Relaxed structures: Pm-3m FeRh(100) on Imma Zn2SnO4(001) [spinel (100)]

4 cells of FeRh(100) on 1 of Zn2SnO4(001), with [001] along [100]; the film is strained by +4.5% and +0.3% in the plane and −2.6% along its normal. The learned potential PET-MAD placed the film on the substrate, for up to three pairs of terminations. DFT then relaxed up to 6 Å on each side of the interface, with the rest of the substrate held and the rest of the film rigid, and the same atoms of each slab alone.

The interface (16 Fe, 48 O, 16 Rh, 12 Sn and 24 Zn atoms), relaxed in r2SCAN+rVV10:
116
Lattice="5.9844 0 0 0 6.236 0 0 0 50.4" pbc="T T F"
O 1.336 4.676 7.239
O 4.644 4.676 7.235
O 1.316 1.557 7.301
O 4.663 1.557 7.3
Sn 5.982 3.121 7.448
Sn 5.983 6.23 7.447
Zn 2.992 4.674 8.416
Zn 1.52 1.557 9.447
Zn 4.455 1.558 9.442
O 5.979 0.104 9.454
O 5.981 3.012 9.454
O 2.989 0.082 9.569
O 2.988 3.032 9.57
Zn -0.001 4.676 10.48
O 1.601 1.558 11.614
O 4.383 1.558 11.616
Sn 2.993 3.117 11.62
Sn 2.992 6.235 11.62
O 1.602 4.675 11.66
O 4.38 4.677 11.66
Zn 0 1.559 12.844
O 2.992 3.224 13.66
O 2.992 6.13 13.66
Zn 1.496 4.677 13.787
Zn 4.488 4.677 13.787
O 0 3.224 13.914
O 0 6.13 13.914
Zn 2.992 1.559 14.73
O 1.399 4.677 15.946
O 4.585 4.677 15.946
Sn 0 0 15.952
O 1.399 1.559 15.957
O 4.585 1.559 15.957
Sn 0 3.118 15.952
Zn 2.992 4.677 17.174
O 0 0.106 17.99
O 0 3.013 17.99
Zn 1.496 1.559 18.117
Zn 4.488 1.559 18.117
O 2.992 0.106 18.243
O 2.992 3.013 18.243
Zn 0 4.677 19.06
Sn 2.992 0 20.282
O 1.593 1.559 20.276
O 4.391 1.559 20.276
Sn 2.992 3.118 20.282
O 1.593 4.677 20.287
O 4.391 4.677 20.287
Zn 0 1.559 21.503
O 2.992 3.224 22.319
O 2.992 6.13 22.319
Zn 1.496 4.677 22.446
Zn 4.488 4.677 22.446
O 0 3.224 22.573
O 0 6.13 22.573
Zn 2.992 1.559 23.389
Sn 0 0 24.611
O 1.399 1.559 24.617
O 4.585 1.559 24.617
Sn 0 3.118 24.611
O 1.399 4.677 24.605
O 4.585 4.677 24.605
Zn 2.992 4.677 25.833
O 5.978 0.129 26.645
O 5.978 2.991 26.643
Zn 1.5 1.564 26.794
Zn 4.46 1.562 26.781
O 2.974 0.083 26.946
O 2.976 3.041 26.956
Zn 0.016 4.676 27.581
O 4.383 1.557 28.919
O 1.593 1.56 28.978
Sn 2.994 3.136 28.996
O 1.518 4.676 29.01
O 4.463 4.679 28.956
Sn 2.99 6.217 28.98
Zn 5.938 1.552 30.171
Zn 5.906 4.691 30.423
O 3.099 3.132 30.997
O 3.071 6.22 30.974
O 5.932 3.063 31.422
O 5.914 0.062 31.457
Zn 2.661 1.546 32.006
Zn 2.658 4.689 32.041
Fe 4.562 3.106 32.932
Fe 4.569 0.013 33.001
Fe 0.983 3.108 33.127
Fe 0.967 0.012 33.172
Rh 2.767 1.566 34.513
Rh 2.765 4.674 34.525
Rh 5.7 1.602 34.675
Rh 5.7 4.637 34.659
Fe 1.243 0.001 35.974
Fe 4.215 0.001 35.991
Fe 1.27 3.121 36
Fe 4.182 3.121 36.023
Rh 2.725 1.549 37.47
Rh 5.721 1.56 37.502
Rh 2.725 4.691 37.473
Rh 5.721 4.68 37.499
Fe 1.232 0.002 38.937
Fe 4.224 0.002 38.937
Fe 1.232 3.12 38.937
Fe 4.224 3.12 38.937
Rh 2.728 1.561 40.391
Rh 5.721 1.561 40.391
Rh 2.728 4.679 40.391
Rh 5.721 4.679 40.391
Fe 1.232 0.002 41.844
Fe 4.224 0.002 41.844
Fe 1.232 3.12 41.844
Fe 4.224 3.12 41.844
Rh 2.728 1.561 43.297
Rh 5.721 1.561 43.297
Rh 2.728 4.679 43.297
Rh 5.721 4.679 43.297

The strained slab of Pm-3m FeRh(100) alone (16 Fe and 16 Rh atoms), relaxed in r2SCAN+rVV10:
32
Lattice="5.9844 0 0 0 6.236 0 0 0 24" pbc="T T F"
Fe 0.271 0.002 7.135
Fe 3.263 0.002 7.135
Fe 0.271 3.12 7.135
Fe 3.263 3.12 7.135
Rh 1.767 1.561 8.378
Rh 4.759 1.561 8.378
Rh 1.767 4.679 8.378
Rh 4.759 4.679 8.378
Fe 0.271 0.002 9.847
Fe 3.263 0.002 9.847
Fe 0.271 3.12 9.847
Fe 3.263 3.12 9.847
Rh 1.767 1.561 11.281
Rh 4.76 1.561 11.281
Rh 1.767 4.679 11.281
Rh 4.76 4.679 11.281
Fe 0.271 0.002 12.727
Fe 3.263 0.002 12.727
Fe 0.271 3.12 12.727
Fe 3.263 3.12 12.727
Rh 1.767 1.561 14.18
Rh 4.76 1.561 14.18
Rh 1.767 4.679 14.18
Rh 4.76 4.679 14.18
Fe 0.271 0.002 15.633
Fe 3.263 0.002 15.633
Fe 0.271 3.12 15.633
Fe 3.263 3.12 15.633
Rh 1.767 1.561 17.087
Rh 4.76 1.561 17.087
Rh 1.767 4.679 17.087
Rh 4.76 4.679 17.087

The interface (16 Fe, 48 O, 16 Rh, 12 Sn and 24 Zn atoms), relaxed in r2SCAN+rVV10:
116
Lattice="5.9844 0 0 0 6.236 0 0 0 50.4" pbc="T T F"
O 1.336 4.676 7.108
O 4.644 4.676 7.105
O 1.316 1.557 7.171
O 4.663 1.557 7.17
Sn 5.982 3.121 7.317
Sn 5.983 6.23 7.317
Zn 2.992 4.674 8.285
O 5.979 0.104 9.323
Zn 1.52 1.557 9.316
Zn 4.455 1.558 9.312
O 5.981 3.012 9.324
O 2.989 0.082 9.438
O 2.988 3.032 9.439
Zn -0.001 4.676 10.35
O 1.601 1.558 11.484
O 4.383 1.558 11.485
Sn 2.993 3.117 11.489
O 1.602 4.675 11.53
O 4.38 4.677 11.529
Sn 2.992 6.235 11.489
Zn 0 1.559 12.713
O 2.992 3.224 13.529
O 2.992 6.13 13.529
Zn 1.496 4.677 13.656
Zn 4.488 4.677 13.656
O 0 3.224 13.783
O 0 6.13 13.783
Zn 2.992 1.559 14.599
Sn 0 0 15.821
O 1.399 1.559 15.827
O 4.585 1.559 15.827
Sn 0 3.118 15.821
O 1.399 4.677 15.815
O 4.585 4.677 15.815
Zn 2.992 4.677 17.043
O 0 0.106 17.859
O 0 3.013 17.859
Zn 1.496 1.559 17.986
Zn 4.488 1.559 17.986
O 2.992 0.106 18.113
O 2.992 3.013 18.113
Zn 0 4.677 18.929
O 1.593 1.559 20.145
O 4.391 1.559 20.145
Sn 2.992 0 20.151
Sn 2.992 3.118 20.151
O 1.593 4.677 20.157
O 4.391 4.677 20.157
Zn 0 1.559 21.373
O 2.992 3.224 22.189
O 2.992 6.13 22.189
Zn 1.496 4.677 22.316
Zn 4.488 4.677 22.316
O 0 3.224 22.442
O 0 6.13 22.442
Zn 2.992 1.559 23.259
Sn 0 0 24.481
O 1.399 1.559 24.486
O 4.585 1.559 24.486
Sn 0 3.118 24.481
O 1.399 4.677 24.475
O 4.585 4.677 24.475
Zn 2.992 4.677 25.702
O 5.979 0.108 26.52
O 5.979 3.01 26.519
Zn 1.488 1.559 26.642
Zn 4.474 1.559 26.619
O 2.985 0.106 26.758
O 2.985 3.012 26.758
Zn 5.983 4.677 27.59
O 1.608 1.559 28.825
O 4.361 1.559 28.764
Sn 2.991 3.133 28.786
O 1.601 4.677 28.793
O 4.395 4.677 28.832
Sn 2.991 6.221 28.787
Zn 5.892 1.558 29.983
O 2.975 3.227 30.833
O 2.973 6.128 30.834
O 0.044 3.221 30.997
Zn 1.463 4.677 31.021
Zn 4.633 4.675 31.035
O 0.041 6.131 30.998
Zn 2.153 1.56 31.672
Rh 0.388 0.028 33.107
Rh 0.388 3.09 33.107
Rh 3.462 3.188 33.154
Rh 3.462 6.167 33.153
Fe 1.918 1.559 34.415
Fe 4.909 1.559 34.447
Fe 1.889 4.677 34.413
Fe 4.959 4.677 34.481
Rh 0.443 0.012 35.971
Rh 0.443 3.106 35.97
Rh 3.422 3.12 35.965
Rh 3.422 6.235 35.966
Fe 1.935 1.559 37.395
Fe 4.916 1.559 37.389
Fe 1.93 4.677 37.387
Fe 4.924 4.677 37.393
Rh 0.433 0 38.87
Rh 3.425 0 38.87
Rh 0.433 3.118 38.87
Rh 3.425 3.118 38.87
Fe 1.929 1.559 40.323
Fe 4.921 1.559 40.323
Fe 1.929 4.677 40.323
Fe 4.921 4.677 40.323
Rh 0.433 0 41.776
Rh 3.425 0 41.776
Rh 0.433 3.118 41.776
Rh 3.425 3.118 41.776
Fe 1.929 1.559 43.229
Fe 4.921 1.559 43.229
Fe 1.929 4.677 43.229
Fe 4.921 4.677 43.229

The strained slab of Pm-3m FeRh(100) alone (16 Fe and 16 Rh atoms), relaxed in r2SCAN+rVV10:
32
Lattice="5.9844 0 0 0 6.236 0 0 0 24" pbc="T T F"
Rh 0.381 0.002 7.031
Rh 3.373 0.002 7.031
Rh 0.381 3.12 7.031
Rh 3.373 3.12 7.031
Fe 1.877 1.561 8.281
Fe 4.869 1.561 8.281
Fe 1.877 4.679 8.281
Fe 4.869 4.679 8.281
Rh 0.381 0.003 9.833
Rh 3.373 0.003 9.833
Rh 0.381 3.121 9.833
Rh 3.373 3.121 9.833
Fe 1.877 1.561 11.245
Fe 4.869 1.561 11.245
Fe 1.877 4.679 11.245
Fe 4.869 4.679 11.245
Rh 0.381 0.001 12.727
Rh 3.373 0.001 12.727
Rh 0.381 3.119 12.727
Rh 3.373 3.119 12.727
Fe 1.877 1.56 14.18
Fe 4.869 1.56 14.18
Fe 1.877 4.678 14.18
Fe 4.869 4.678 14.18
Rh 0.381 0.001 15.633
Rh 3.373 0.001 15.633
Rh 0.381 3.119 15.633
Rh 3.373 3.119 15.633
Fe 1.877 1.56 17.087
Fe 4.869 1.56 17.087
Fe 1.877 4.678 17.087
Fe 4.869 4.678 17.087
